Relaxed structures: NiAl(110) on TaN(110) (rock salt structure)

The metal film is strained to fit the substrate, and the learned potential PET-MAD placed it. DFT then relaxed the substrate's upper half and the film's two nearest planes, with the rest of the film rigid.

The substrate's slab alone (36 N and 36 Ta atoms), relaxed in r2SCAN+rVV10:
72
Lattice="0 8.7741 0 -9.3063 0 0 0 0 26.9937" pbc="T T F"
N -6.204 2.274 5.5
N -3.102 2.274 5.5
N 0 2.274 5.5
N -6.204 6.661 5.5
N -3.102 6.661 5.5
N 0 6.661 5.5
Ta -6.204 0.008 5.679
Ta -3.102 0.008 5.679
Ta 0 0.008 5.679
Ta -6.204 4.395 5.679
Ta -3.102 4.395 5.679
Ta 0 4.395 5.679
Ta -7.755 2.477 6.866
Ta -4.653 2.477 6.866
Ta -1.551 2.477 6.866
Ta -7.755 6.864 6.866
Ta -4.653 6.864 6.866
Ta -1.551 6.864 6.866
N -7.755 0.369 7.075
N -4.653 0.369 7.075
N -1.551 0.369 7.075
N -7.755 4.756 7.075
N -4.653 4.756 7.075
N -1.551 4.756 7.075
Ta -6.204 0 8.581
Ta -3.102 0 8.581
Ta 0 0 8.581
N -6.204 2.193 8.581
N -3.102 2.193 8.581
N 0 2.193 8.581
Ta -6.204 4.387 8.581
Ta -3.102 4.387 8.581
Ta 0 4.387 8.581
N -6.204 6.58 8.581
N -3.102 6.58 8.581
N 0 6.58 8.581
Ta -7.755 2.491 10.02
Ta -1.552 2.486 10.022
Ta -4.651 6.844 10.043
Ta -7.75 6.854 10.043
Ta -1.557 6.856 10.044
N -7.769 0.291 10.109
N -1.536 0.29 10.115
Ta -4.651 2.494 10.052
N -4.654 4.685 10.108
N -4.654 0.275 10.158
N -7.748 4.667 10.179
N -1.558 4.665 10.18
N -6.234 2.363 11.604
N -3.074 2.359 11.607
N -9.304 2.46 11.609
N 0 6.684 11.606
N -6.197 6.755 11.614
N -3.112 6.752 11.615
Ta -9.298 0.199 11.806
Ta -6.267 0.176 11.851
Ta -3.051 0.173 11.857
Ta -6.129 4.561 11.866
Ta -3.182 4.559 11.867
Ta 0 4.559 11.957
N -4.656 0.194 13
Ta -7.749 2.141 13.098
Ta -1.555 2.147 13.091
Ta -4.656 2.604 13.076
N -7.73 4.585 13.086
N -1.58 4.582 13.087
Ta -4.655 6.53 13.099
Ta -7.739 6.998 13.072
Ta -1.568 6.994 13.069
N -7.748 0.182 13.484
N -1.556 0.185 13.466
N -4.655 4.57 13.528

The substrate's slab alone (36 N and 36 Ta atoms), relaxed in r2SCAN+rVV10:
72
Lattice="0 8.7741 0 -9.3063 0 0 0 0 26.9937" pbc="T T F"
N -6.204 2.274 5.5
N -3.102 2.274 5.5
N 0 2.274 5.5
N -6.204 6.661 5.5
N -3.102 6.661 5.5
N 0 6.661 5.5
Ta -6.204 0.008 5.679
Ta -3.102 0.008 5.679
Ta 0 0.008 5.679
Ta -6.204 4.395 5.679
Ta -3.102 4.395 5.679
Ta 0 4.395 5.679
Ta -7.755 2.477 6.866
Ta -4.653 2.477 6.866
Ta -1.551 2.477 6.866
Ta -7.755 6.864 6.866
Ta -4.653 6.864 6.866
Ta -1.551 6.864 6.866
N -7.755 0.369 7.075
N -4.653 0.369 7.075
N -1.551 0.369 7.075
N -7.755 4.756 7.075
N -4.653 4.756 7.075
N -1.551 4.756 7.075
Ta -6.204 0 8.581
Ta -3.102 0 8.581
Ta 0 0 8.581
N -6.204 2.193 8.581
N -3.102 2.193 8.581
N 0 2.193 8.581
Ta -6.204 4.387 8.581
Ta -3.102 4.387 8.581
Ta 0 4.387 8.581
N -6.204 6.58 8.581
N -3.102 6.58 8.581
N 0 6.58 8.581
N -7.755 0.281 10.106
N -4.653 0.281 10.106
N -1.55 0.281 10.106
Ta -7.756 2.46 10.076
Ta -4.654 2.46 10.076
Ta -1.552 2.46 10.076
N -7.755 4.668 10.106
N -4.653 4.668 10.106
N -1.55 4.668 10.106
Ta -7.756 6.847 10.076
Ta -4.654 6.847 10.076
Ta -1.552 6.847 10.076
N -6.205 2.121 11.584
N -3.102 2.121 11.584
N 0 2.121 11.584
N -6.205 6.508 11.584
N -3.102 6.508 11.584
N 0 6.508 11.584
Ta -6.204 0.006 11.812
Ta -3.102 0.006 11.812
Ta 0 0.006 11.812
Ta -6.204 4.393 11.812
Ta -3.102 4.393 11.812
Ta 0.001 4.393 11.812
Ta -7.755 2.448 12.997
Ta -4.653 2.448 12.997
Ta -1.551 2.448 12.997
Ta -7.755 6.834 12.997
Ta -4.653 6.834 12.997
Ta -1.551 6.834 12.997
N -7.755 0.204 13.179
N -4.653 0.204 13.179
N -1.551 0.204 13.179
N -7.755 4.591 13.179
N -4.653 4.591 13.179
N -1.551 4.591 13.179

The strained film alone (28 Al and 28 Ni atoms), relaxed in r2SCAN+rVV10:
56
Lattice="0 8.7741 0 -9.3063 0 0 0 0 26.9937" pbc="T T F"
Al -8.667 0.892 15.406
Al -6.008 2.146 15.406
Al -3.349 3.399 15.406
Al -0.691 4.652 15.406
Al -7.338 5.906 15.406
Al -4.679 7.159 15.406
Al -2.02 8.413 15.406
Ni -4.014 0.892 15.627
Ni -1.355 2.145 15.627
Ni -8.003 3.399 15.627
Ni -5.344 4.652 15.627
Ni -2.685 5.906 15.627
Ni -0.026 7.159 15.627
Ni -6.673 8.412 15.627
Al -5.344 0.265 17.493
Ni -0.69 0.265 17.521
Ni -7.338 1.518 17.521
Al -2.685 1.518 17.493
Ni -4.679 2.772 17.521
Al -0.026 2.772 17.493
Al -6.673 4.025 17.493
Ni -2.02 4.025 17.521
Ni -8.667 5.278 17.521
Al -4.014 5.278 17.493
Ni -6.008 6.532 17.521
Al -1.355 6.532 17.493
Al -8.002 7.785 17.493
Ni -3.349 7.785 17.521
Al -8.667 0.891 19.488
Ni -4.014 0.891 19.488
Al -6.008 2.145 19.488
Ni -1.355 2.145 19.488
Ni -8.002 3.398 19.488
Al -3.349 3.398 19.488
Ni -5.343 4.652 19.488
Al -0.69 4.651 19.488
Al -7.338 5.905 19.488
Ni -2.684 5.905 19.488
Al -4.679 7.158 19.488
Ni -0.025 7.158 19.488
Ni -6.673 8.412 19.488
Al -2.02 8.412 19.488
Al -5.343 0.264 21.508
Ni -0.69 0.264 21.508
Ni -7.338 1.518 21.508
Al -2.684 1.518 21.508
Ni -4.679 2.771 21.508
Al -0.025 2.771 21.508
Al -6.673 4.025 21.508
Ni -2.02 4.025 21.508
Ni -8.667 5.278 21.508
Al -4.014 5.278 21.508
Ni -6.008 6.532 21.508
Al -1.355 6.532 21.508
Al -8.002 7.785 21.508
Ni -3.349 7.785 21.508
